Relaxed structures from a DFT study of SnF4 adsorbed on α-cristobalite SiO2(101) with 4.9 single silanols per nm²

They can include metastable forms and reference structures, such as a clean host or a free molecule. Learned potentials proposed many of the starting structures, and made any amorphous part.

A slab (F4H16O64Si32Sn), relaxed in r2SCAN+rVV10 with the first 40 atoms held:
117
Lattice="12.8567 0 0 -2.0524 12.6918 0 0 0 29" pbc="T T F"
H 7.08 2.814 5
H 3.353 5.987 5
H -0.375 9.16 5
H 8.755 12.333 5
H 1.73 0.184 5.474
H 10.859 3.357 5.474
H 7.132 6.53 5.474
H 3.405 9.703 5.474
O 5.86 1.102 6.332
O 2.133 4.275 6.332
O 11.262 7.448 6.332
O 7.535 10.621 6.332
Si 6.589 2.542 6.355
Si 2.862 5.715 6.355
Si -0.866 8.888 6.355
Si 8.264 12.061 6.355
Si 2.254 0.294 6.843
O 9.267 0.518 6.773
Si 11.383 3.467 6.843
O 5.539 3.691 6.773
Si 7.656 6.64 6.843
O 1.812 6.864 6.773
Si 3.929 9.813 6.843
O 10.941 10.037 6.773
O 0 2.816 6.898
O 9.129 5.989 6.898
O 5.402 9.162 6.898
O 1.675 12.335 6.898
Si 5.232 0.017 7.345
O 2.383 1.84 7.29
Si 1.505 3.19 7.345
O 11.512 5.013 7.29
Si 10.634 6.363 7.345
O 7.785 8.186 7.29
Si 6.907 9.536 7.345
O 4.058 11.358 7.29
O 7.806 2.577 7.414
O 4.078 5.75 7.414
O 0.351 8.923 7.414
O 9.48 12.096 7.414
Si 5.377 4.888 7.848
Si 1.651 8.065 7.846
Si 10.784 11.24 7.849
Si 9.104 1.717 7.853
O 10.405 2.674 7.862
O 6.675 5.853 7.865
O 2.956 9.017 7.865
O -0.774 12.196 7.863
O 5.262 0.68 8.812
O 1.508 3.845 8.82
O 10.64 7 8.829
O 6.914 10.169 8.833
O 8.912 1.117 9.338
O 5.187 4.287 9.334
O 1.459 7.483 9.34
O 10.628 10.654 9.349
O 1.818 11.701 10.25
Si 4.62 0.444 10.27
O 0.089 2.215 10.29
Si 0.872 3.63 10.288
O 9.206 5.364 10.302
Si 10.017 6.758 10.296
O 5.509 8.543 10.336
Si 6.277 9.972 10.295
O 3.588 1.634 10.616
O -0.129 4.846 10.639
O 9.007 7.985 10.647
O 5.277 11.172 10.658
Si 9.44 1.338 10.857
Si 5.705 4.479 10.855
Si 1.956 7.701 10.862
Si -1.693 10.91 10.859
O 10.904 0.69 11.049
O 7.173 3.861 11.069
O 3.422 7.037 11.083
O -0.235 10.277 11.116
O 9.584 2.909 11.184
O 5.831 6.065 11.184
O 2.145 9.263 11.216
O -1.591 12.473 11.204
Si 4.962 7.398 11.319
O 5.795 0.49 11.375
Si 12.425 1.124 11.375
O 2.068 3.651 11.373
Si 8.713 4.25 11.386
O 11.187 6.808 11.402
O 7.472 9.966 11.392
Si 1.316 10.644 11.376
Si 8.833 9.181 11.705
O 8.4 0.592 11.845
Si 3.362 2.768 11.757
O 4.657 3.742 11.834
Si -0.343 5.961 11.804
O 10.112 10.134 11.831
Si 5.048 12.325 11.794
O 0.924 6.969 11.852
O 12.519 1.712 12.875
O 8.996 4.777 12.882
O 5.167 8.005 12.867
O 1.543 11.275 12.853
H 0.529 1.925 13.238
O 2.996 2.093 13.184
O 8.557 8.532 13.221
H 2.451 11.275 13.191
O 4.653 11.673 13.216
O -0.499 5.324 13.273
H 8.332 5.324 13.338
H 3.459 1.299 13.463
H 11.534 4.869 13.478
H 4.454 7.827 13.504
H 5.301 11.116 13.685
H 9.299 8.436 13.835
F 7.081 6.308 13.939
F 6.479 10.035 14.278
Sn 6.765 8.136 14.498
F 5.133 7.807 15.451
F 8.131 8.191 15.829

A slab (F4H16O64Si32Sn), relaxed in r2SCAN+rVV10 with the first 40 atoms held:
117
Lattice="12.8567 0 0 -2.0524 12.6918 0 0 0 29" pbc="T T F"
H 7.08 2.814 5
H 3.353 5.987 5
H -0.375 9.16 5
H 8.755 12.333 5
H 1.73 0.184 5.474
H 10.859 3.357 5.474
H 7.132 6.53 5.474
H 3.405 9.703 5.474
O 5.86 1.102 6.332
O 2.133 4.275 6.332
O 11.262 7.448 6.332
O 7.535 10.621 6.332
Si 6.589 2.542 6.355
Si 2.862 5.715 6.355
Si -0.866 8.888 6.355
Si 8.264 12.061 6.355
Si 2.254 0.294 6.843
O 9.267 0.518 6.773
Si 11.383 3.467 6.843
O 5.539 3.691 6.773
Si 7.656 6.64 6.843
O 1.812 6.864 6.773
Si 3.929 9.813 6.843
O 10.941 10.037 6.773
O 0 2.816 6.898
O 9.129 5.989 6.898
O 5.402 9.162 6.898
O 1.675 12.335 6.898
Si 5.232 0.017 7.345
O 2.383 1.84 7.29
Si 1.505 3.19 7.345
O 11.512 5.013 7.29
Si 10.634 6.363 7.345
O 7.785 8.186 7.29
Si 6.907 9.536 7.345
O 4.058 11.358 7.29
O 7.806 2.577 7.414
O 4.078 5.75 7.414
O 0.351 8.923 7.414
O 9.48 12.096 7.414
Si 9.105 1.72 7.848
Si 5.38 4.893 7.849
O 10.411 2.672 7.865
O 6.681 5.848 7.863
Si 1.649 8.062 7.852
O 2.951 9.019 7.863
Si 10.78 11.236 7.85
O -0.779 12.199 7.865
O 5.234 0.652 8.83
O 1.531 3.834 8.824
O 10.662 7.01 8.821
O 6.906 10.183 8.823
O 8.914 1.153 9.348
O 5.212 4.305 9.347
O 1.45 7.457 9.335
O 10.593 10.654 9.345
Si 4.613 0.401 10.297
O 0.077 2.187 10.255
Si 0.867 3.607 10.266
O 9.241 5.345 10.25
Si 10.011 6.772 10.274
O 5.495 8.545 10.3
Si 6.272 9.964 10.292
O 1.766 11.689 10.3
O -0.143 4.801 10.628
O 8.998 7.974 10.622
O 5.269 11.179 10.644
O 3.588 1.614 10.651
Si 9.41 1.358 10.873
Si 5.734 4.546 10.863
Si 1.977 7.667 10.855
Si -1.751 10.835 10.871
O 3.442 7.022 11.042
O 10.883 0.714 11.08
O 7.192 3.906 11.112
O -0.284 10.217 11.082
O 5.848 6.107 11.218
O 2.114 9.233 11.194
O -1.623 12.421 11.22
Si 12.427 1.067 11.297
O 9.588 2.921 11.253
O 5.787 0.459 11.398
O 2.037 3.587 11.387
Si 8.735 4.294 11.38
O 11.179 6.785 11.392
Si 4.962 7.455 11.38
O 7.471 9.99 11.374
Si 1.263 10.587 11.391
Si 3.4 2.805 11.714
O 4.674 3.771 11.827
Si -0.356 5.939 11.777
O 0.937 6.904 11.835
Si 8.766 9.109 11.763
O 10.057 10.087 11.838
Si 5.057 12.299 11.806
O 8.381 0.609 11.851
O -0.162 1.72 12.825
O 8.934 4.948 12.853
O 5.039 8.041 12.881
O 1.558 11.117 12.884
H 12.151 2.496 13.031
O 3.115 2.158 13.222
H 9.828 4.94 13.22
O -0.718 5.235 13.189
O 8.402 8.427 13.186
H 5.899 8.266 13.253
H 0.88 11.649 13.34
O 4.892 11.662 13.273
H 8.83 7.603 13.436
H 4.052 11.242 13.485
H -0.027 4.788 13.711
H 3.836 2.098 13.865
F -0.431 12.579 13.864
F 1.006 3.587 14.358
Sn 1.334 1.678 14.535
F -0.176 1.347 15.636
F 2.803 1.716 15.762

A slab (F4H16O64Si32Sn), relaxed in r2SCAN+rVV10 with the first 40 atoms held:
117
Lattice="12.8567 0 0 -2.0524 12.6918 0 0 0 29" pbc="T T F"
H 7.08 2.814 5
H 3.353 5.987 5
H -0.375 9.16 5
H 8.755 12.333 5
H 1.73 0.184 5.474
H 10.859 3.357 5.474
H 7.132 6.53 5.474
H 3.405 9.703 5.474
O 5.86 1.102 6.332
O 2.133 4.275 6.332
O 11.262 7.448 6.332
O 7.535 10.621 6.332
Si 6.589 2.542 6.355
Si 2.862 5.715 6.355
Si -0.866 8.888 6.355
Si 8.264 12.061 6.355
Si 2.254 0.294 6.843
O 9.267 0.518 6.773
Si 11.383 3.467 6.843
O 5.539 3.691 6.773
Si 7.656 6.64 6.843
O 1.812 6.864 6.773
Si 3.929 9.813 6.843
O 10.941 10.037 6.773
O 0 2.816 6.898
O 9.129 5.989 6.898
O 5.402 9.162 6.898
O 1.675 12.335 6.898
Si 5.232 0.017 7.345
O 2.383 1.84 7.29
Si 1.505 3.19 7.345
O 11.512 5.013 7.29
Si 10.634 6.363 7.345
O 7.785 8.186 7.29
Si 6.907 9.536 7.345
O 4.058 11.358 7.29
O 7.806 2.577 7.414
O 4.078 5.75 7.414
O 0.351 8.923 7.414
O 9.48 12.096 7.414
Si 9.103 1.718 7.848
O 10.409 2.67 7.866
Si 5.378 4.89 7.858
O 6.68 5.846 7.865
Si 1.651 8.066 7.856
O 2.954 9.02 7.862
Si 10.781 11.237 7.851
O -0.777 12.198 7.863
O 5.276 0.681 8.81
O 1.495 3.832 8.826
O 10.64 7.001 8.825
O 6.929 10.175 8.824
O 8.895 1.128 9.338
O 10.6 10.664 9.35
O 5.194 4.317 9.363
O 1.465 7.512 9.361
Si 4.601 0.39 10.237
O 5.515 8.484 10.249
O 1.767 11.668 10.158
O 0.051 2.212 10.303
Si 0.848 3.627 10.285
O 9.218 5.342 10.28
Si 9.987 6.769 10.28
Si 6.27 9.917 10.27
O 3.56 1.58 10.582
O 8.97 7.979 10.619
O 5.235 11.111 10.603
O -0.134 4.842 10.653
Si 9.363 1.33 10.871
Si 5.68 4.505 10.902
Si 1.951 7.726 10.896
Si 11.086 10.881 10.881
O 10.836 0.697 11.105
O 7.155 3.907 11.139
O 3.42 7.106 11.122
O -0.292 10.294 11.12
O 9.52 2.89 11.246
O -1.667 12.46 11.228
Si 12.369 1.105 11.344
O 5.767 6.062 11.304
O 2.082 9.292 11.277
Si 1.256 10.674 11.344
O 5.746 0.416 11.374
O 2.054 3.6 11.362
Si 8.703 4.281 11.4
O 11.156 6.817 11.391
Si 4.966 7.462 11.392
O 7.434 9.969 11.391
Si 3.351 2.724 11.697
Si 5.005 12.235 11.749
O 8.327 0.546 11.829
O 4.639 3.673 11.841
Si -0.38 5.977 11.801
Si 8.757 9.115 11.76
O 10.037 10.103 11.83
O 0.9 6.964 11.853
O 1.504 11.46 12.749
O -0.283 1.778 12.846
O 5.18 8.161 12.845
O 8.927 4.905 12.879
H 3.205 0.932 13.089
O 2.986 1.886 13.103
H 9.83 4.908 13.224
O -0.751 5.319 13.224
H 6.059 8.069 13.238
O 8.399 8.45 13.196
H 2.362 11.332 13.178
O 4.644 11.531 13.166
H 5.035 10.674 13.367
H 11.852 1.719 13.494
H 8.976 7.774 13.562
H -0.062 4.792 13.675
F 1.276 3.841 14.079
F 1.428 0.089 14.272
Sn 1.297 1.971 14.586
F 12.399 2.012 15.387
F 2.514 2.131 16.032

A slab (F4H16O64Si32Sn), relaxed in r2SCAN+rVV10 with the first 40 atoms held:
117
Lattice="12.8567 0 0 -2.0524 12.6918 0 0 0 29" pbc="T T F"
H 7.08 2.814 5
H 3.353 5.987 5
H -0.375 9.16 5
H 8.755 12.333 5
H 1.73 0.184 5.474
H 10.859 3.357 5.474
H 7.132 6.53 5.474
H 3.405 9.703 5.474
O 5.86 1.102 6.332
O 2.133 4.275 6.332
O 11.262 7.448 6.332
O 7.535 10.621 6.332
Si 6.589 2.542 6.355
Si 2.862 5.715 6.355
Si -0.866 8.888 6.355
Si 8.264 12.061 6.355
Si 2.254 0.294 6.843
O 9.267 0.518 6.773
Si 11.383 3.467 6.843
O 5.539 3.691 6.773
Si 7.656 6.64 6.843
O 1.812 6.864 6.773
Si 3.929 9.813 6.843
O 10.941 10.037 6.773
O 0 2.816 6.898
O 9.129 5.989 6.898
O 5.402 9.162 6.898
O 1.675 12.335 6.898
Si 5.232 0.017 7.345
O 2.383 1.84 7.29
Si 1.505 3.19 7.345
O 11.512 5.013 7.29
Si 10.634 6.363 7.345
O 7.785 8.186 7.29
Si 6.907 9.536 7.345
O 4.058 11.358 7.29
O 7.806 2.577 7.414
O 4.078 5.75 7.414
O 0.351 8.923 7.414
O 9.48 12.096 7.414
Si 9.108 1.721 7.848
O 10.407 2.678 7.863
Si 5.378 4.894 7.855
O 6.679 5.849 7.863
Si 1.654 8.06 7.854
O 2.95 9.025 7.861
Si 10.773 11.236 7.852
O -0.777 12.187 7.863
O 5.263 0.635 8.841
O 1.502 3.826 8.83
O 10.671 7.019 8.812
O 6.916 10.189 8.816
O 8.929 1.155 9.35
O 1.531 7.431 9.34
O 10.508 10.663 9.338
O 5.192 4.353 9.368
O 9.149 5.409 10.218
Si 9.96 6.811 10.237
O 1.562 11.827 10.234
Si 4.543 0.454 10.274
O 0.041 2.222 10.307
Si 0.838 3.633 10.287
O 5.41 8.598 10.274
Si 6.232 9.996 10.253
O 8.952 8.042 10.513
O 3.638 1.751 10.58
O -0.15 4.871 10.613
O 5.226 11.219 10.555
Si 9.387 1.42 10.88
Si 5.649 4.592 10.905
Si 1.918 7.777 10.879
Si 10.996 10.873 10.868
O 2.001 9.37 11.045
O -0.403 10.225 11.042
O 10.836 0.795 11.184
O 9.499 2.992 11.22
O 7.119 3.992 11.172
O -1.718 12.44 11.222
O 5.757 6.172 11.255
O 3.383 7.218 11.301
Si 1.119 10.692 11.308
O 5.668 0.354 11.449
Si 12.396 1.14 11.416
O 2.01 3.664 11.403
Si 8.672 4.368 11.371
O 11.097 6.825 11.385
Si 4.942 7.545 11.407
O 7.388 10.005 11.378
Si -0.41 6.007 11.745
Si 8.695 9.109 11.706
Si 5.02 12.312 11.727
O 8.286 0.678 11.813
Si 3.343 2.821 11.76
O 0.836 7.034 11.821
O 9.96 10.1 11.85
O 4.592 3.847 11.87
O 8.928 5.056 12.825
O 1.335 11.316 12.784
O -0.217 1.745 12.9
O 5.393 8.217 12.878
H 6.368 8.185 13.043
O 8.26 8.284 13.046
H 0.687 1.711 13.238
O 2.991 2.069 13.154
H 9.824 4.989 13.181
O -0.767 5.329 13.178
H 8.677 7.433 13.23
O 4.99 11.528 13.182
H 3.475 1.273 13.398
H 1.831 10.74 13.387
H -0.188 4.654 13.543
F 2.982 9.347 13.552
H 5.778 11.709 13.718
Sn 4.617 9.504 14.555
F 6.477 9.98 14.65
F 4.562 7.917 15.594
F 3.946 10.84 15.736

A slab (F4H16O64Si32Sn), relaxed in r2SCAN+rVV10 with the first 40 atoms held:
117
Lattice="12.8567 0 0 -2.0524 12.6918 0 0 0 29" pbc="T T F"
H 7.08 2.814 5
H 3.353 5.987 5
H -0.375 9.16 5
H 8.755 12.333 5
H 1.73 0.184 5.474
H 10.859 3.357 5.474
H 7.132 6.53 5.474
H 3.405 9.703 5.474
O 5.86 1.102 6.332
O 2.133 4.275 6.332
O 11.262 7.448 6.332
O 7.535 10.621 6.332
Si 6.589 2.542 6.355
Si 2.862 5.715 6.355
Si -0.866 8.888 6.355
Si 8.264 12.061 6.355
Si 2.254 0.294 6.843
O 9.267 0.518 6.773
Si 11.383 3.467 6.843
O 5.539 3.691 6.773
Si 7.656 6.64 6.843
O 1.812 6.864 6.773
Si 3.929 9.813 6.843
O 10.941 10.037 6.773
O 0 2.816 6.898
O 9.129 5.989 6.898
O 5.402 9.162 6.898
O 1.675 12.335 6.898
Si 5.232 0.017 7.345
O 2.383 1.84 7.29
Si 1.505 3.19 7.345
O 11.512 5.013 7.29
Si 10.634 6.363 7.345
O 7.785 8.186 7.29
Si 6.907 9.536 7.345
O 4.058 11.358 7.29
O 7.806 2.577 7.414
O 4.078 5.75 7.414
O 0.351 8.923 7.414
O 9.48 12.096 7.414
Si 9.11 1.723 7.845
Si 10.775 11.237 7.848
O 10.408 2.68 7.862
Si 5.377 4.892 7.854
O 6.677 5.851 7.864
Si 1.647 8.062 7.851
O 2.954 9.015 7.865
O -0.775 12.188 7.863
O 5.281 0.62 8.848
O 1.529 3.833 8.823
O 10.654 7.024 8.815
O 6.925 10.154 8.836
O 8.943 1.152 9.344
O 1.44 7.463 9.335
O 10.526 10.662 9.333
O 5.192 4.327 9.358
O 0.108 2.156 10.247
O 9.186 5.359 10.199
O 1.703 11.69 10.231
Si 4.597 0.374 10.291
Si 0.879 3.58 10.275
Si 9.984 6.767 10.254
O 5.46 8.545 10.314
Si 6.283 9.945 10.294
O 3.626 1.62 10.619
O -0.145 4.778 10.624
O 8.963 7.964 10.616
O 5.283 11.167 10.62
Si 9.438 1.398 10.865
Si 5.674 4.517 10.894
Si 1.905 7.691 10.869
Si 11.057 10.852 10.85
O -0.343 10.188 10.985
O 10.892 0.761 11.133
O 7.154 3.926 11.122
O 3.379 7.057 11.092
O 9.557 2.964 11.228
O 2.041 9.257 11.205
O -1.645 12.413 11.232
O 5.773 6.09 11.279
Si 4.91 7.436 11.34
Si 1.175 10.615 11.332
Si 12.449 1.106 11.379
O 2.053 3.602 11.387
Si 8.699 4.324 11.353
O 11.143 6.765 11.377
O 7.441 9.948 11.417
O 5.725 0.323 11.467
O 8.352 0.657 11.803
Si 3.365 2.735 11.765
Si -0.396 5.911 11.757
O 0.872 6.913 11.835
Si 8.768 9.086 11.77
O 10.024 10.094 11.835
Si 5.081 12.295 11.764
O 4.637 3.734 11.851
O -0.179 1.762 12.848
O 8.914 5.031 12.804
F 5.114 8.059 12.802
O 1.315 11.298 12.791
H 0.717 1.704 13.207
O 2.998 2.025 13.178
H 9.805 4.974 13.178
O -0.771 5.225 13.181
O 8.504 8.381 13.212
H 8.651 7.432 13.292
O 5.085 11.591 13.253
H 3.441 1.202 13.41
H 1.865 10.792 13.414
H -0.294 4.437 13.458
H 6.007 11.457 13.567
F 3.083 9.603 13.825
H 7.152 9.29 14.259
O 6.631 10.044 14.584
Sn 4.727 9.725 14.813
F 4.615 8.03 15.667
F 4.196 11.033 16.078
